Relaxed structures from a DFT study of these cases:
- a parallel bilayer of MoSe2 in AbA BcB stacking; under a vertical pressure of 4 GPa, sites lettered from the bottom, anions in capitals
- a parallel bilayer of MoSe2 midway between AbA BcB and AbA CaC stacking; under a vertical pressure of 4 GPa, sites lettered from the bottom, anions in capitals
- a parallel bilayer of MoSe2 in AbA AbA stacking; under a vertical pressure of 4 GPa, sites lettered from the bottom, anions in capitals
- a parallel bilayer of MoSe2 sliding from AbA BcB to AbA CaC stacking; under a vertical pressure of 4 GPa, sites lettered from the bottom, anions in capitals
- a parallel bilayer of MoSe2 with its upper layer shifted 1/6 of the cell's long diagonal from AbA AbA stacking; under a vertical pressure of 4 GPa, sites lettered from the bottom, anions in capitals
- a parallel bilayer of MoSe2 with its upper layer shifted 5/12 of the cell's long diagonal from AbA AbA stacking; under a vertical pressure of 4 GPa, sites lettered from the bottom, anions in capitals

They can include metastable forms, forms that only their symmetry keeps from distorting, and reference structures, such as a clean host or a free molecule. Many lattices were held, and may come from another functional.

A free-standing sheet (2 Mo and 4 Se atoms), relaxed in r2SCAN+rVV10 under a vertical pressure of 4 GPa:
6
Lattice="2.8598 -1.6511 0 2.8598 1.6511 0 0 0 24" pbc="T T F"
Se 0 0 6.971
Mo 1.907 0 8.618
Se 0 0 10.269
Se 0 0 13.731
Mo 1.907 0 15.382
Se 0 0 17.029

A free-standing sheet (2 Mo and 4 Se atoms), relaxed in r2SCAN+rVV10 with the layers' lateral shift held under a vertical pressure of 4 GPa:
6
Lattice="2.8598 -1.6511 0 2.8598 1.6511 0 0 0 24" pbc="T T F"
Se 0.008 0 7.096
Mo 1.908 0 8.743
Se 5.71 0 10.393
Se 0.962 0 13.607
Mo 2.859 0 15.257
Se 0.945 0 16.905

A free-standing sheet (2 Mo and 4 Se atoms), relaxed in r2SCAN+rVV10 under a vertical pressure of 4 GPa:
6
Lattice="2.8598 -1.6511 0 2.8598 1.6511 0 0 0 24" pbc="T T F"
Se 0 0 7.257
Mo 1.907 0 8.903
Se 0 0 10.554
Se 1.907 0 13.447
Mo 3.813 0 15.096
Se 1.907 0 16.743

A free-standing sheet (2 Mo and 4 Se atoms), relaxed in r2SCAN+rVV10 with the layers' lateral shift held under a vertical pressure of 4 GPa:
6
Lattice="2.8598 -1.6511 0 2.8598 1.6511 0 0 0 24" pbc="T T F"
Se 5.716 0 7.229
Mo 1.906 0 8.876
Se 0.003 0 10.526
Se 2.38 0 13.474
Mo 4.29 0 15.123
Se 2.386 0 16.771

A free-standing sheet (2 Mo and 4 Se atoms), relaxed in r2SCAN+rVV10 with the layers' lateral shift held under a vertical pressure of 4 GPa:
6
Lattice="2.8598 -1.6511 0 2.8598 1.6511 0 0 0 24" pbc="T T F"
Se 5.719 0 7.208
Mo 1.907 0 8.855
Se 0 0 10.505
Se 2.86 0 13.495
Mo 4.767 0 15.145
Se 2.859 0 16.792

A free-standing sheet (2 Mo and 4 Se atoms), relaxed in rev-vdW-DF2 under a vertical pressure of 4 GPa:
6
Lattice="2.8525 -1.6469 0 2.8525 1.6469 0 0 0 24" pbc="T T F"
Se 0 0 6.962
Mo 1.902 0 8.626
Se 0 0 10.295
Se 0 0 13.705
Mo 1.902 0 15.374
Se 0 0 17.038

A free-standing sheet (2 Mo and 4 Se atoms), relaxed in rev-vdW-DF2 with the layers' lateral shift held under a vertical pressure of 4 GPa:
6
Lattice="2.8525 -1.6469 0 2.8525 1.6469 0 0 0 24" pbc="T T F"
Se 0.009 0 7.087
Mo 1.903 0 8.751
Se 5.695 0 10.42
Se 0.96 0 13.58
Mo 2.851 0 15.249
Se 0.943 0 16.913

A free-standing sheet (2 Mo and 4 Se atoms), relaxed in rev-vdW-DF2 under a vertical pressure of 4 GPa:
6
Lattice="2.8525 -1.6469 0 2.8525 1.6469 0 0 0 24" pbc="T T F"
Se 0 0 7.26
Mo 1.902 0 8.923
Se 0 0 10.592
Se 1.902 0 13.409
Mo 3.803 0 15.076
Se 1.902 0 16.74

A free-standing sheet (2 Mo and 4 Se atoms), relaxed in rev-vdW-DF2 with the layers' lateral shift held under a vertical pressure of 4 GPa:
6
Lattice="2.8525 -1.6469 0 2.8525 1.6469 0 0 0 24" pbc="T T F"
Se 5.701 0 7.231
Mo 1.902 0 8.894
Se 0.004 0 10.563
Se 2.374 0 13.438
Mo 4.279 0 15.105
Se 2.38 0 16.77

A free-standing sheet (2 Mo and 4 Se atoms), relaxed in rev-vdW-DF2 with the layers' lateral shift held under a vertical pressure of 4 GPa:
6
Lattice="2.8525 -1.6469 0 2.8525 1.6469 0 0 0 24" pbc="T T F"
Se 5.704 0 7.207
Mo 1.902 0 8.871
Se 0.001 0 10.538
Se 2.853 0 13.462
Mo 4.755 0 15.129
Se 2.852 0 16.793

A free-standing sheet (2 Mo and 4 Se atoms), relaxed in optB86b-vdW under a vertical pressure of 4 GPa:
6
Lattice="2.8502 -1.6456 0 2.8502 1.6456 0 0 0 24" pbc="T T F"
Se 0 0 6.959
Mo 1.9 0 8.624
Se 0 0 10.293
Se 0 0 13.707
Mo 1.9 0 15.376
Se 0 0 17.041

A free-standing sheet (2 Mo and 4 Se atoms), relaxed in optB86b-vdW with the layers' lateral shift held under a vertical pressure of 4 GPa:
6
Lattice="2.8502 -1.6456 0 2.8502 1.6456 0 0 0 24" pbc="T T F"
Se 0.009 0 7.083
Mo 1.901 0 8.748
Se 5.691 0 10.417
Se 0.959 0 13.583
Mo 2.849 0 15.252
Se 0.942 0 16.917

A free-standing sheet (2 Mo and 4 Se atoms), relaxed in optB86b-vdW under a vertical pressure of 4 GPa:
6
Lattice="2.8502 -1.6456 0 2.8502 1.6456 0 0 0 24" pbc="T T F"
Se 0 0 7.256
Mo 1.9 0 8.919
Se 0 0 10.589
Se 1.9 0 13.413
Mo 3.8 0 15.08
Se 1.9 0 16.745

A free-standing sheet (2 Mo and 4 Se atoms), relaxed in optB86b-vdW with the layers' lateral shift held under a vertical pressure of 4 GPa:
6
Lattice="2.8502 -1.6456 0 2.8502 1.6456 0 0 0 24" pbc="T T F"
Se 5.696 0 7.226
Mo 1.9 0 8.89
Se 0.004 0 10.559
Se 2.372 0 13.441
Mo 4.276 0 15.109
Se 2.378 0 16.774

A free-standing sheet (2 Mo and 4 Se atoms), relaxed in optB86b-vdW with the layers' lateral shift held under a vertical pressure of 4 GPa:
6
Lattice="2.8502 -1.6456 0 2.8502 1.6456 0 0 0 24" pbc="T T F"
Se 5.699 0 7.202
Mo 1.9 0 8.867
Se 0.001 0 10.535
Se 2.851 0 13.465
Mo 4.751 0 15.133
Se 2.849 0 16.798

A free-standing sheet (2 Mo and 4 Se atoms), relaxed in LDA under a vertical pressure of 4 GPa:
6
Lattice="2.8095 -1.6221 0 2.8095 1.6221 0 0 0 24" pbc="T T F"
Se 0 0 7.007
Mo 1.873 0 8.656
Se 0 0 10.309
Se 0 0 13.691
Mo 1.873 0 15.344
Se 0 0 16.993

A free-standing sheet (2 Mo and 4 Se atoms), relaxed in LDA with the layers' lateral shift held under a vertical pressure of 4 GPa:
6
Lattice="2.8095 -1.6221 0 2.8095 1.6221 0 0 0 24" pbc="T T F"
Se 0.008 0 7.142
Mo 1.874 0 8.79
Se 5.61 0 10.444
Se 0.945 0 13.556
Mo 2.809 0 15.209
Se 0.929 0 16.858

A free-standing sheet (2 Mo and 4 Se atoms), relaxed in LDA under a vertical pressure of 4 GPa:
6
Lattice="2.8095 -1.6221 0 2.8095 1.6221 0 0 0 24" pbc="T T F"
Se 0 0 7.332
Mo 1.873 0 8.979
Se 0 0 10.635
Se 1.873 0 13.367
Mo 3.746 0 15.019
Se 1.873 0 16.668

A free-standing sheet (2 Mo and 4 Se atoms), relaxed in LDA with the layers' lateral shift held under a vertical pressure of 4 GPa:
6
Lattice="2.8095 -1.6221 0 2.8095 1.6221 0 0 0 24" pbc="T T F"
Se 5.615 0 7.3
Mo 1.873 0 8.948
Se 0.004 0 10.602
Se 2.338 0 13.399
Mo 4.215 0 15.051
Se 2.344 0 16.701

A free-standing sheet (2 Mo and 4 Se atoms), relaxed in LDA with the layers' lateral shift held under a vertical pressure of 4 GPa:
6
Lattice="2.8095 -1.6221 0 2.8095 1.6221 0 0 0 24" pbc="T T F"
Se 5.618 0 7.273
Mo 1.873 0 8.922
Se 0.001 0 10.575
Se 2.811 0 13.425
Mo 4.683 0 15.078
Se 2.808 0 16.727

A free-standing sheet (2 Mo and 4 Se atoms), relaxed in r2SCAN+rVV10 with the layers' lateral shift held under a vertical pressure of 4 GPa:
6
Lattice="2.8598 -1.6511 0 2.8598 1.6511 0 0 0 24" pbc="T T F"
Se 2.859 1.643 7.16
Mo 1.907 -0.001 8.807
Se 2.86 -1.642 10.457
Se 2.86 0.403 13.543
Mo 4.767 0.414 15.193
Se 2.859 0.421 16.84
